Relaxed structures from a DFT study of Ge at the Σ3 (111)[1-10] symmetric tilt grain boundary in bcc Mo

They can include metastable forms and reference structures, such as a clean host or a free molecule. Learned potentials proposed many of the starting structures, and made any amorphous part.

A periodic cell (1 Ge and 119 Mo atoms), relaxed in r2SCAN with the first 20 atoms held:
120
Lattice="8.9117 0 0 4.4559 7.7178 0 0 0 27.8113" pbc="T T T"
Mo 3.343 1.931 0.007
Mo 7.799 1.931 0.007
Mo 5.571 5.79 0.007
Mo 10.027 5.79 0.007
Mo 1.059 0.777 1.217
Mo 5.514 0.777 1.217
Mo 3.287 4.636 1.217
Mo 7.742 4.636 1.217
Mo 5.517 3.34 1.918
Mo 9.973 3.34 1.918
Mo 7.745 7.199 1.918
Mo 12.201 7.199 1.918
Mo 5.622 3.091 25.906
Mo 10.078 3.091 25.906
Mo 7.85 6.95 25.906
Mo 12.306 6.95 25.906
Mo 1.17 0.511 26.603
Mo 5.626 0.511 26.603
Mo 3.398 4.37 26.603
Mo 7.854 4.37 26.603
Mo 3.285 2.064 2.859
Mo 7.741 2.064 2.859
Mo 5.513 5.924 2.859
Mo 9.969 5.923 2.86
Mo 1.062 0.771 3.793
Mo 5.517 0.771 3.792
Mo 3.289 4.63 3.791
Mo 7.746 4.63 3.792
Mo 5.514 3.351 4.682
Mo 9.97 3.351 4.682
Mo 7.742 7.209 4.681
Mo 12.199 7.209 4.682
Mo 3.287 2.062 5.585
Mo 7.743 2.062 5.585
Mo 5.514 5.92 5.586
Mo 9.971 5.921 5.587
Mo 1.06 0.776 6.507
Mo 5.516 0.776 6.505
Mo 3.287 4.634 6.508
Mo 7.744 4.634 6.507
Mo 5.516 3.349 7.419
Mo 9.971 3.349 7.415
Mo 7.744 7.209 7.415
Mo 12.2 7.21 7.416
Mo 3.292 2.066 8.339
Mo 7.741 2.066 8.339
Mo 5.516 5.92 8.337
Mo 9.972 5.924 8.337
Mo 1.061 0.776 9.241
Mo 5.515 0.782 9.239
Mo 3.292 4.636 9.241
Mo 7.739 4.637 9.24
Mo 5.518 3.348 10.139
Mo 9.975 3.343 10.124
Mo 7.744 7.199 10.123
Mo 12.205 7.198 10.125
Mo 3.301 2.075 11.066
Mo 7.731 2.074 11.06
Mo 5.516 5.908 11.074
Mo 9.974 5.925 11.064
Mo 1.068 0.766 11.985
Mo 5.519 0.765 11.975
Mo 3.297 4.626 12.021
Mo 7.746 4.63 12.006
Mo 9.966 3.328 12.684
Mo 7.74 7.221 12.704
Mo 12.209 7.229 12.7
Mo 5.525 3.336 12.811
Mo 3.363 1.941 13.892
Mo 7.763 1.947 13.881
Mo 5.567 5.805 13.888
Mo 10.026 5.782 13.921
Mo 10.078 3.1 15.108
Mo 7.868 6.923 15.124
Mo 12.283 6.923 15.12
Ge 5.61 3.072 15.252
Mo 1.162 0.52 15.771
Mo 5.622 0.477 15.842
Mo 3.37 4.381 15.828
Mo 7.866 4.375 15.828
Mo 3.42 1.803 16.726
Mo 7.824 1.805 16.72
Mo 5.623 5.63 16.729
Mo 10.077 5.648 16.784
Mo 10.076 3.073 17.691
Mo 7.832 6.95 17.695
Mo 12.32 6.95 17.695
Mo 5.622 3.082 17.78
Mo 1.166 0.512 18.542
Mo 5.624 0.498 18.589
Mo 3.387 4.368 18.587
Mo 7.859 4.367 18.589
Mo 3.39 1.793 19.491
Mo 7.855 1.794 19.491
Mo 5.623 5.66 19.49
Mo 10.078 5.654 19.481
Mo 5.623 3.081 20.424
Mo 10.08 3.076 20.404
Mo 7.845 6.944 20.402
Mo 12.313 6.943 20.402
Mo 1.168 0.507 21.315
Mo 5.624 0.508 21.319
Mo 3.395 4.368 21.318
Mo 7.852 4.367 21.318
Mo 3.398 1.793 22.234
Mo 7.851 1.794 22.233
Mo 5.624 5.65 22.235
Mo 10.081 5.652 22.232
Mo 5.625 3.08 23.15
Mo 10.081 3.078 23.141
Mo 7.853 6.939 23.14
Mo 12.31 6.939 23.14
Mo 1.167 0.515 24.029
Mo 5.623 0.514 24.031
Mo 3.394 4.375 24.032
Mo 7.852 4.375 24.032
Mo 3.397 1.791 24.968
Mo 7.856 1.791 24.967
Mo 5.627 5.654 24.966
Mo 10.081 5.651 24.964

A periodic cell (1 Ge and 119 Mo atoms), relaxed in r2SCAN with the first 20 atoms held:
120
Lattice="8.9117 0 0 4.4559 7.7178 0 0 0 27.8113" pbc="T T T"
Mo 3.343 1.931 0.007
Mo 7.799 1.931 0.007
Mo 5.571 5.79 0.007
Mo 10.027 5.79 0.007
Mo 1.059 0.777 1.217
Mo 5.514 0.777 1.217
Mo 3.287 4.636 1.217
Mo 7.742 4.636 1.217
Mo 5.517 3.34 1.918
Mo 9.973 3.34 1.918
Mo 7.745 7.199 1.918
Mo 12.201 7.199 1.918
Mo 5.622 3.091 25.906
Mo 10.078 3.091 25.906
Mo 7.85 6.95 25.906
Mo 12.306 6.95 25.906
Mo 1.17 0.511 26.603
Mo 5.626 0.511 26.603
Mo 3.398 4.37 26.603
Mo 7.854 4.37 26.603
Mo 3.282 2.062 2.855
Mo 7.742 2.062 2.854
Mo 5.512 5.924 2.856
Mo 9.969 5.921 2.859
Mo 1.06 0.769 3.793
Mo 5.516 0.767 3.791
Mo 3.287 4.629 3.791
Mo 7.745 4.629 3.791
Mo 5.512 3.347 4.672
Mo 9.968 3.347 4.681
Mo 7.739 7.207 4.681
Mo 12.197 7.207 4.682
Mo 3.285 2.059 5.587
Mo 7.738 2.06 5.586
Mo 5.512 5.916 5.588
Mo 9.967 5.918 5.589
Mo 1.056 0.772 6.507
Mo 5.512 0.771 6.504
Mo 3.284 4.631 6.503
Mo 7.74 4.631 6.503
Mo 5.512 3.344 7.397
Mo 9.967 3.338 7.419
Mo 7.736 7.207 7.419
Mo 12.2 7.208 7.419
Mo 3.278 2.055 8.331
Mo 7.744 2.055 8.332
Mo 5.511 5.923 8.33
Mo 9.967 5.918 8.34
Mo 5.51 0.763 9.236
Mo 3.276 4.636 9.232
Mo 7.743 4.635 9.234
Mo 1.056 0.768 9.28
Mo 5.512 3.34 10.043
Mo 9.967 3.321 10.127
Mo 7.728 7.203 10.13
Mo 12.21 7.205 10.128
Mo 9.964 5.914 11.037
Mo 3.304 2.071 11.095
Mo 7.719 2.068 11.094
Mo 5.509 5.887 11.103
Mo 5.512 0.736 11.99
Mo 3.263 4.639 11.98
Mo 7.756 4.637 11.991
Mo 1.061 0.757 12.052
Ge 5.504 3.328 12.57
Mo 9.966 3.365 12.696
Mo 7.76 7.186 12.708
Mo 12.171 7.185 12.704
Mo 3.36 1.933 13.931
Mo 7.805 1.919 13.933
Mo 5.569 5.744 13.948
Mo 10.023 5.79 13.902
Mo 5.624 3.1 15.013
Mo 10.091 3.073 15.117
Mo 7.83 6.943 15.132
Mo 12.338 6.938 15.125
Mo 1.169 0.525 15.84
Mo 5.626 0.523 15.796
Mo 3.393 4.377 15.846
Mo 7.855 4.374 15.825
Mo 7.843 1.803 16.749
Mo 3.417 1.801 16.753
Mo 5.63 5.64 16.764
Mo 10.085 5.657 16.757
Mo 5.628 3.085 17.684
Mo 10.079 3.089 17.702
Mo 7.855 6.951 17.698
Mo 12.308 6.953 17.698
Mo 1.173 0.513 18.581
Mo 5.63 0.513 18.581
Mo 3.402 4.366 18.583
Mo 7.856 4.365 18.582
Mo 3.403 1.801 19.483
Mo 7.852 1.801 19.484
Mo 5.628 5.656 19.484
Mo 10.084 5.659 19.486
Mo 5.628 3.085 20.402
Mo 10.084 3.084 20.407
Mo 7.855 6.942 20.406
Mo 12.313 6.942 20.406
Mo 1.172 0.51 21.316
Mo 5.627 0.51 21.314
Mo 3.399 4.369 21.317
Mo 7.855 4.37 21.315
Mo 3.4 1.793 22.236
Mo 7.855 1.793 22.236
Mo 5.628 5.652 22.237
Mo 10.083 5.652 22.235
Mo 5.628 3.08 23.141
Mo 10.083 3.08 23.142
Mo 7.856 6.94 23.14
Mo 12.311 6.94 23.141
Mo 1.169 0.516 24.03
Mo 5.625 0.515 24.031
Mo 3.397 4.375 24.031
Mo 7.853 4.375 24.031
Mo 3.399 1.793 24.964
Mo 7.855 1.793 24.964
Mo 5.627 5.652 24.963
Mo 10.083 5.652 24.963

A periodic cell (1 Ge and 120 Mo atoms), relaxed in r2SCAN with the first 20 atoms held:
121
Lattice="8.9117 0 0 4.4559 7.7178 0 0 0 27.8113" pbc="T T T"
Mo 3.343 1.931 0.007
Mo 7.799 1.931 0.007
Mo 5.571 5.79 0.007
Mo 10.027 5.79 0.007
Mo 1.059 0.777 1.217
Mo 5.514 0.777 1.217
Mo 3.287 4.636 1.217
Mo 7.742 4.636 1.217
Mo 5.517 3.34 1.918
Mo 9.973 3.34 1.918
Mo 7.745 7.199 1.918
Mo 12.201 7.199 1.918
Mo 5.622 3.091 25.906
Mo 10.078 3.091 25.906
Mo 7.85 6.95 25.906
Mo 12.306 6.95 25.906
Mo 1.17 0.511 26.603
Mo 5.626 0.511 26.603
Mo 3.398 4.37 26.603
Mo 7.854 4.37 26.603
Mo 3.288 2.06 2.838
Mo 7.742 2.06 2.838
Mo 5.515 5.918 2.838
Mo 9.971 5.918 2.835
Mo 1.065 0.764 3.769
Mo 5.52 0.763 3.771
Mo 3.292 4.622 3.77
Mo 7.749 4.622 3.77
Mo 5.519 3.339 4.647
Mo 9.975 3.343 4.643
Mo 7.751 7.196 4.643
Mo 12.199 7.196 4.643
Mo 3.295 2.05 5.543
Mo 7.745 2.05 5.543
Mo 5.52 5.903 5.543
Mo 9.977 5.906 5.543
Mo 1.067 0.758 6.439
Mo 5.523 0.759 6.462
Mo 3.295 4.618 6.463
Mo 7.75 4.618 6.462
Mo 5.525 3.329 7.37
Mo 9.98 3.339 7.358
Mo 7.76 7.184 7.356
Mo 12.2 7.184 7.357
Mo 3.303 2.045 8.264
Mo 7.748 2.045 8.263
Mo 5.525 5.892 8.266
Mo 9.982 5.899 8.274
Mo 1.071 0.752 9.067
Mo 5.527 0.74 9.184
Mo 3.294 4.611 9.186
Mo 7.762 4.612 9.185
Mo 7.778 7.16 10.047
Mo 5.531 3.311 10.07
Mo 9.986 3.346 10.054
Mo 12.192 7.159 10.051
Mo 3.328 2.047 10.963
Mo 7.735 2.044 10.958
Mo 5.529 5.849 10.969
Mo 9.99 5.88 11.041
Mo 1.072 0.751 11.568
Mo 5.535 0.728 11.939
Mo 7.757 4.585 11.948
Mo 3.316 4.583 11.955
Mo 7.759 7.159 12.646
Mo 5.542 3.28 12.675
Mo 9.992 3.287 12.685
Mo 12.229 7.161 12.662
Ge 1.106 0.634 13.911
Mo 3.411 1.97 13.913
Mo 7.724 1.979 13.886
Mo 5.574 5.692 13.94
Mo 10.026 5.788 13.912
Mo 5.598 3.146 15.146
Mo 7.825 6.996 15.14
Mo 10.064 3.126 15.179
Mo 12.301 6.996 15.155
Mo 5.61 0.569 15.866
Mo 3.381 4.417 15.884
Mo 7.834 4.414 15.876
Mo 1.166 0.54 16.254
Mo 10.068 5.699 16.782
Mo 3.417 1.846 16.86
Mo 7.81 1.849 16.855
Mo 5.616 5.664 16.865
Mo 5.613 3.121 17.752
Mo 10.07 3.143 17.776
Mo 7.87 6.963 17.769
Mo 12.275 6.966 17.772
Mo 5.619 0.533 18.637
Mo 3.382 4.402 18.639
Mo 7.853 4.401 18.637
Mo 1.163 0.537 18.756
Mo 10.075 5.683 19.549
Mo 3.398 1.827 19.559
Mo 7.841 1.827 19.558
Mo 5.62 5.676 19.558
Mo 5.62 3.106 20.452
Mo 10.076 3.114 20.466
Mo 7.856 6.959 20.464
Mo 12.296 6.959 20.465
Mo 1.166 0.527 21.383
Mo 5.622 0.527 21.359
Mo 3.394 4.386 21.36
Mo 7.849 4.387 21.36
Mo 3.398 1.808 22.278
Mo 7.847 1.808 22.278
Mo 5.623 5.662 22.279
Mo 10.078 5.666 22.279
Mo 5.624 3.091 23.176
Mo 10.08 3.095 23.18
Mo 7.855 6.948 23.18
Mo 12.304 6.948 23.18
Mo 1.166 0.523 24.054
Mo 5.623 0.523 24.052
Mo 3.394 4.382 24.052
Mo 7.851 4.382 24.052
Mo 3.398 1.798 24.984
Mo 7.853 1.798 24.984
Mo 5.626 5.655 24.985
Mo 10.082 5.656 24.987

A periodic cell (1 Ge and 119 Mo atoms), relaxed in r2SCAN with the first 20 atoms held:
120
Lattice="8.9117 0 0 4.4559 7.7178 0 0 0 27.8113" pbc="T T T"
Mo 3.343 1.931 0.007
Mo 7.799 1.931 0.007
Mo 5.571 5.79 0.007
Mo 10.027 5.79 0.007
Mo 1.059 0.777 1.217
Mo 5.514 0.777 1.217
Mo 3.287 4.636 1.217
Mo 7.742 4.636 1.217
Mo 5.517 3.34 1.918
Mo 9.973 3.34 1.918
Mo 7.745 7.199 1.918
Mo 12.201 7.199 1.918
Mo 5.622 3.091 25.906
Mo 10.078 3.091 25.906
Mo 7.85 6.95 25.906
Mo 12.306 6.95 25.906
Mo 1.17 0.511 26.603
Mo 5.626 0.511 26.603
Mo 3.398 4.37 26.603
Mo 7.854 4.37 26.603
Mo 3.286 2.066 2.858
Mo 7.74 2.066 2.858
Mo 5.513 5.924 2.859
Mo 9.969 5.925 2.864
Mo 1.06 0.773 3.784
Mo 5.516 0.772 3.788
Mo 3.287 4.634 3.789
Mo 7.745 4.634 3.789
Mo 5.513 3.354 4.683
Mo 9.969 3.351 4.683
Mo 7.738 7.216 4.684
Mo 12.201 7.215 4.684
Mo 3.285 2.067 5.583
Mo 7.74 2.067 5.583
Mo 5.513 5.925 5.583
Mo 9.969 5.924 5.584
Mo 1.057 0.783 6.508
Mo 5.513 0.775 6.504
Mo 3.28 4.643 6.506
Mo 7.747 4.643 6.505
Mo 5.513 3.356 7.413
Mo 9.969 3.361 7.406
Mo 7.745 7.211 7.403
Mo 12.192 7.211 7.404
Mo 3.296 2.078 8.322
Mo 7.73 2.078 8.318
Mo 5.513 5.918 8.325
Mo 9.968 5.931 8.361
Mo 1.058 0.781 9.182
Mo 5.512 0.775 9.23
Mo 3.279 4.647 9.235
Mo 7.746 4.648 9.233
Mo 5.516 3.348 10.113
Mo 9.97 3.327 10.123
Mo 7.723 7.22 10.121
Mo 12.219 7.22 10.12
Mo 3.309 2.086 11.041
Mo 7.713 2.088 11.031
Mo 5.513 5.906 11.064
Mo 9.967 5.935 11.084
Ge 1.049 0.803 11.975
Mo 5.519 0.758 11.991
Mo 3.289 4.63 11.983
Mo 7.749 4.632 11.988
Mo 5.516 3.336 12.706
Mo 9.974 3.371 12.717
Mo 7.739 7.204 12.686
Mo 12.2 7.197 12.693
Mo 3.321 1.92 13.902
Mo 7.842 1.906 13.895
Mo 5.571 5.751 13.937
Mo 10.023 5.798 13.903
Mo 5.632 3.066 15.124
Mo 10.085 3.084 15.148
Mo 7.839 6.938 15.109
Mo 12.323 6.934 15.12
Mo 5.626 0.509 15.843
Mo 3.4 4.367 15.847
Mo 7.852 4.368 15.843
Mo 1.171 0.511 15.882
Mo 10.085 5.654 16.747
Mo 3.405 1.787 16.767
Mo 7.857 1.787 16.767
Mo 5.631 5.642 16.772
Mo 5.627 3.083 17.705
Mo 10.082 3.089 17.715
Mo 7.858 6.938 17.705
Mo 12.307 6.939 17.708
Mo 1.173 0.503 18.578
Mo 5.63 0.501 18.588
Mo 3.398 4.363 18.592
Mo 7.862 4.363 18.591
Mo 3.404 1.794 19.499
Mo 7.855 1.794 19.499
Mo 5.629 5.65 19.499
Mo 10.085 5.653 19.499
Mo 5.629 3.078 20.415
Mo 10.085 3.075 20.417
Mo 7.854 6.939 20.413
Mo 12.316 6.939 20.414
Mo 1.173 0.505 21.325
Mo 5.628 0.506 21.323
Mo 3.401 4.365 21.324
Mo 7.856 4.365 21.323
Mo 3.401 1.789 22.242
Mo 7.856 1.789 22.242
Mo 5.629 5.648 22.243
Mo 10.085 5.649 22.239
Mo 5.629 3.078 23.146
Mo 10.085 3.079 23.147
Mo 7.857 6.936 23.148
Mo 12.312 6.936 23.148
Mo 1.169 0.514 24.032
Mo 5.626 0.513 24.033
Mo 3.397 4.373 24.033
Mo 7.855 4.372 24.032
Mo 3.4 1.792 24.966
Mo 7.856 1.792 24.966
Mo 5.628 5.651 24.967
Mo 10.083 5.651 24.968

A periodic cell (1 Ge and 119 Mo atoms), relaxed in r2SCAN with the first 20 atoms held:
120
Lattice="8.9117 0 0 4.4559 7.7178 0 0 0 27.8113" pbc="T T T"
Mo 3.343 1.931 0.007
Mo 7.799 1.931 0.007
Mo 5.571 5.79 0.007
Mo 10.027 5.79 0.007
Mo 1.059 0.777 1.217
Mo 5.514 0.777 1.217
Mo 3.287 4.636 1.217
Mo 7.742 4.636 1.217
Mo 5.517 3.34 1.918
Mo 9.973 3.34 1.918
Mo 7.745 7.199 1.918
Mo 12.201 7.199 1.918
Mo 5.622 3.091 25.906
Mo 10.078 3.091 25.906
Mo 7.85 6.95 25.906
Mo 12.306 6.95 25.906
Mo 1.17 0.511 26.603
Mo 5.626 0.511 26.603
Mo 3.398 4.37 26.603
Mo 7.854 4.37 26.603
Mo 3.285 2.064 2.856
Mo 7.74 2.064 2.856
Mo 5.513 5.923 2.856
Mo 9.969 5.923 2.854
Mo 1.062 0.771 3.79
Mo 5.517 0.771 3.79
Mo 3.289 4.631 3.79
Mo 7.746 4.631 3.79
Mo 5.514 3.351 4.676
Mo 9.97 3.352 4.675
Mo 7.743 7.209 4.675
Mo 12.197 7.209 4.675
Mo 3.286 2.062 5.58
Mo 7.741 2.062 5.579
Mo 5.513 5.92 5.58
Mo 9.97 5.92 5.583
Mo 1.058 0.776 6.497
Mo 5.514 0.777 6.499
Mo 3.287 4.634 6.499
Mo 7.742 4.634 6.499
Mo 5.514 3.349 7.408
Mo 9.97 3.346 7.409
Mo 7.739 7.211 7.406
Mo 12.201 7.211 7.408
Mo 3.288 2.067 8.324
Mo 7.741 2.066 8.323
Mo 5.513 5.922 8.323
Mo 9.971 5.923 8.323
Mo 1.058 0.777 9.244
Mo 5.513 0.773 9.231
Mo 3.284 4.639 9.234
Mo 7.744 4.64 9.232
Mo 5.517 3.343 10.118
Mo 9.971 3.348 10.117
Mo 7.749 7.199 10.109
Mo 12.195 7.2 10.114
Mo 7.738 2.068 11.05
Mo 3.287 2.068 11.055
Mo 5.513 5.924 11.057
Mo 9.972 5.921 11.077
Mo 1.063 0.769 11.94
Mo 5.517 0.771 11.977
Mo 3.289 4.627 11.981
Mo 7.747 4.627 11.98
Mo 9.967 3.329 12.71
Mo 5.512 3.356 12.695
Mo 7.747 7.205 12.679
Mo 12.203 7.212 12.695
Mo 3.335 1.92 13.918
Mo 7.778 1.94 13.894
Mo 5.574 5.838 13.933
Mo 10.034 5.776 13.927
Mo 5.623 3.087 15.113
Mo 10.081 3.084 15.134
Mo 7.879 6.935 15.11
Mo 12.3 6.946 15.123
Ge 1.185 0.486 15.846
Mo 5.627 0.517 15.844
Mo 3.392 4.381 15.833
Mo 7.86 4.377 15.837
Mo 10.091 5.646 16.742
Mo 3.428 1.805 16.778
Mo 7.84 1.804 16.764
Mo 5.633 5.615 16.794
Mo 5.629 3.089 17.709
Mo 10.086 3.062 17.701
Mo 7.837 6.954 17.701
Mo 12.334 6.954 17.702
Mo 1.176 0.508 18.641
Mo 5.633 0.499 18.588
Mo 3.397 4.369 18.595
Mo 7.868 4.368 18.592
Mo 3.415 1.8 19.5
Mo 7.849 1.8 19.498
Mo 5.632 5.641 19.505
Mo 10.088 5.653 19.462
Mo 5.632 3.079 20.41
Mo 10.087 3.084 20.421
Mo 7.864 6.935 20.418
Mo 12.31 6.936 20.419
Mo 1.176 0.506 21.314
Mo 5.631 0.501 21.317
Mo 3.397 4.368 21.319
Mo 7.865 4.368 21.318
Mo 3.404 1.791 22.239
Mo 7.857 1.79 22.239
Mo 5.631 5.649 22.241
Mo 10.086 5.65 22.239
Mo 5.63 3.079 23.14
Mo 10.086 3.074 23.14
Mo 7.855 6.939 23.139
Mo 12.317 6.939 23.139
Mo 1.171 0.515 24.04
Mo 5.627 0.513 24.034
Mo 3.397 4.374 24.034
Mo 7.857 4.373 24.034
Mo 3.401 1.793 24.964
Mo 7.855 1.793 24.964
Mo 5.628 5.65 24.965
Mo 10.084 5.65 24.96

A periodic cell (1 Ge and 119 Mo atoms), relaxed in r2SCAN with the first 20 atoms held:
120
Lattice="8.9117 0 0 4.4559 7.7178 0 0 0 27.8113" pbc="T T T"
Mo 3.343 1.931 0.007
Mo 7.799 1.931 0.007
Mo 5.571 5.79 0.007
Mo 10.027 5.79 0.007
Mo 1.059 0.777 1.217
Mo 5.514 0.777 1.217
Mo 3.287 4.636 1.217
Mo 7.742 4.636 1.217
Mo 5.517 3.34 1.918
Mo 9.973 3.34 1.918
Mo 7.745 7.199 1.918
Mo 12.201 7.199 1.918
Mo 5.622 3.091 25.906
Mo 10.078 3.091 25.906
Mo 7.85 6.95 25.906
Mo 12.306 6.95 25.906
Mo 1.17 0.511 26.603
Mo 5.626 0.511 26.603
Mo 3.398 4.37 26.603
Mo 7.854 4.37 26.603
Mo 3.284 2.064 2.861
Mo 7.74 2.063 2.858
Mo 5.512 5.924 2.859
Mo 9.969 5.924 2.859
Mo 1.06 0.771 3.79
Mo 5.515 0.771 3.79
Mo 3.288 4.632 3.791
Mo 7.743 4.631 3.791
Mo 5.513 3.351 4.679
Mo 9.967 3.351 4.679
Mo 7.741 7.209 4.681
Mo 12.196 7.211 4.681
Mo 3.284 2.063 5.583
Mo 7.74 2.061 5.584
Mo 5.51 5.921 5.583
Mo 9.969 5.921 5.583
Mo 1.06 0.778 6.504
Mo 5.508 0.778 6.505
Mo 3.284 4.632 6.503
Mo 7.739 4.635 6.505
Mo 5.513 3.35 7.412
Mo 9.967 3.35 7.412
Mo 7.739 7.208 7.409
Mo 12.195 7.208 7.418
Mo 3.284 2.064 8.331
Mo 7.739 2.063 8.326
Mo 5.507 5.927 8.326
Mo 9.97 5.926 8.326
Mo 1.058 0.781 9.241
Mo 5.506 0.781 9.243
Mo 3.282 4.631 9.236
Mo 7.739 4.634 9.235
Mo 5.528 3.348 10.117
Mo 9.955 3.35 10.118
Mo 7.743 7.187 10.116
Mo 12.192 7.213 10.131
Mo 5.507 5.927 11.05
Mo 3.282 2.063 11.077
Mo 7.737 2.066 11.066
Mo 9.968 5.926 11.055
Mo 1.059 0.771 11.986
Mo 5.503 0.775 12.009
Mo 3.286 4.643 11.961
Mo 7.747 4.615 12.008
Mo 5.512 3.365 12.688
Mo 9.976 3.352 12.701
Mo 7.732 7.174 12.664
Mo 12.196 7.202 12.696
Ge 3.351 1.938 13.911
Mo 7.798 1.896 13.912
Mo 5.544 5.802 13.914
Mo 10.05 5.799 13.913
Mo 5.646 3.071 15.139
Mo 7.863 6.941 15.118
Mo 12.308 6.938 15.124
Mo 10.053 3.085 15.156
Mo 1.168 0.509 15.841
Mo 3.397 4.357 15.809
Mo 7.847 4.382 15.816
Mo 5.636 0.504 15.86
Mo 3.401 1.788 16.746
Mo 7.857 1.785 16.773
Mo 5.628 5.647 16.758
Mo 10.087 5.647 16.765
Mo 5.637 3.093 17.706
Mo 10.069 3.092 17.706
Mo 7.853 6.927 17.704
Mo 12.315 6.931 17.69
Mo 1.177 0.505 18.583
Mo 5.625 0.505 18.585
Mo 3.401 4.356 18.581
Mo 7.856 4.364 18.588
Mo 3.4 1.793 19.491
Mo 7.856 1.789 19.497
Mo 5.627 5.653 19.496
Mo 10.087 5.654 19.496
Mo 5.629 3.078 20.411
Mo 10.083 3.078 20.412
Mo 7.856 6.936 20.41
Mo 12.312 6.937 20.404
Mo 1.175 0.508 21.318
Mo 5.625 0.508 21.32
Mo 3.4 4.36 21.316
Mo 7.856 4.364 21.317
Mo 3.401 1.789 22.239
Mo 7.856 1.788 22.239
Mo 5.627 5.649 22.238
Mo 10.085 5.65 22.238
Mo 5.628 3.078 23.142
Mo 10.084 3.078 23.142
Mo 7.856 6.936 23.143
Mo 12.312 6.935 23.142
Mo 1.169 0.512 24.032
Mo 5.626 0.513 24.032
Mo 3.398 4.373 24.032
Mo 7.853 4.372 24.031
Mo 3.4 1.791 24.962
Mo 7.855 1.791 24.963
Mo 5.627 5.651 24.964
Mo 10.084 5.651 24.964

A slab (1 Ge and 119 Mo atoms), relaxed in r2SCAN with the first 20 atoms held:
120
Lattice="8.9117 0 0 4.4559 7.7178 0 0 0 39.11" pbc="T T F"
Mo 5.629 3.098 18.113
Mo 10.085 3.098 18.113
Mo 7.857 6.957 18.113
Mo 12.313 6.957 18.113
Mo 1.177 0.522 18.783
Mo 5.633 0.522 18.783
Mo 3.405 4.381 18.783
Mo 7.861 4.381 18.783
Mo 3.335 1.945 20.019
Mo 7.791 1.945 20.019
Mo 5.563 5.804 20.019
Mo 10.019 5.804 20.019
Mo 1.04 0.786 21.205
Mo 5.496 0.786 21.205
Mo 3.268 4.644 21.205
Mo 7.724 4.644 21.205
Mo 5.498 3.351 21.928
Mo 9.954 3.351 21.928
Mo 7.726 7.21 21.928
Mo 12.182 7.21 21.928
Mo 3.403 1.791 6.501
Mo 7.859 1.791 6.501
Mo 5.631 5.65 6.501
Mo 10.087 5.65 6.501
Mo 5.631 3.082 7.221
Mo 10.087 3.082 7.222
Mo 7.859 6.941 7.222
Mo 12.315 6.941 7.222
Mo 1.176 0.508 7.931
Mo 5.632 0.508 7.931
Mo 3.404 4.367 7.931
Mo 7.859 4.367 7.931
Mo 3.404 1.797 8.952
Mo 7.86 1.797 8.952
Mo 5.632 5.655 8.952
Mo 10.088 5.655 8.952
Mo 5.632 3.083 9.84
Mo 10.088 3.083 9.84
Mo 7.86 6.941 9.84
Mo 12.316 6.941 9.84
Mo 1.176 0.512 10.788
Mo 5.632 0.512 10.788
Mo 3.404 4.371 10.788
Mo 7.86 4.371 10.788
Mo 3.404 1.8 11.69
Mo 7.861 1.8 11.69
Mo 5.633 5.659 11.69
Mo 10.088 5.659 11.69
Mo 5.633 3.084 12.614
Mo 10.089 3.084 12.614
Mo 7.861 6.943 12.614
Mo 12.317 6.943 12.614
Mo 1.177 0.512 13.509
Mo 5.633 0.512 13.509
Mo 3.405 4.371 13.509
Mo 7.861 4.371 13.509
Mo 3.406 1.797 14.42
Mo 7.862 1.797 14.42
Mo 5.634 5.656 14.42
Mo 10.09 5.656 14.419
Mo 5.634 3.086 15.319
Mo 10.09 3.086 15.319
Mo 7.862 6.945 15.319
Mo 12.318 6.945 15.319
Mo 1.175 0.522 16.22
Mo 5.631 0.522 16.22
Mo 3.403 4.381 16.22
Mo 7.859 4.381 16.221
Mo 3.406 1.8 17.154
Mo 7.863 1.8 17.153
Mo 5.635 5.66 17.153
Mo 10.09 5.659 17.153
Mo 3.264 2.072 22.859
Mo 7.724 2.072 22.859
Mo 5.494 5.934 22.86
Mo 9.95 5.932 22.863
Mo 1.042 0.781 23.798
Mo 5.498 0.779 23.795
Mo 3.268 4.641 23.794
Mo 7.727 4.641 23.794
Mo 5.494 3.357 24.668
Mo 9.95 3.355 24.681
Mo 7.719 7.219 24.681
Mo 12.181 7.219 24.682
Mo 3.27 2.073 25.581
Mo 7.718 2.073 25.581
Mo 5.494 5.925 25.581
Mo 9.95 5.929 25.584
Mo 1.039 0.783 26.501
Mo 5.495 0.783 26.494
Mo 3.267 4.642 26.493
Mo 7.723 4.642 26.494
Mo 5.495 3.356 27.405
Mo 9.951 3.354 27.407
Mo 7.722 7.216 27.407
Mo 12.181 7.216 27.407
Mo 3.264 2.069 28.329
Mo 7.725 2.069 28.329
Mo 5.495 5.932 28.329
Mo 9.951 5.93 28.336
Mo 3.254 4.648 29.249
Mo 7.735 4.648 29.249
Mo 1.039 0.782 29.274
Mo 5.495 0.769 29.251
Mo 5.495 3.355 30.036
Mo 9.951 3.342 30.163
Mo 7.71 7.22 30.161
Mo 12.192 7.221 30.161
Mo 3.289 2.079 31.128
Mo 7.702 2.078 31.127
Mo 5.496 5.898 31.132
Mo 9.951 5.928 31.087
Mo 1.04 0.785 31.887
Mo 5.495 0.75 31.87
Mo 3.241 4.654 31.868
Mo 7.749 4.654 31.868
Mo 9.951 3.35 32.62
Ge 5.495 3.353 32.646
Mo 7.718 7.212 32.618
Mo 12.184 7.212 32.618
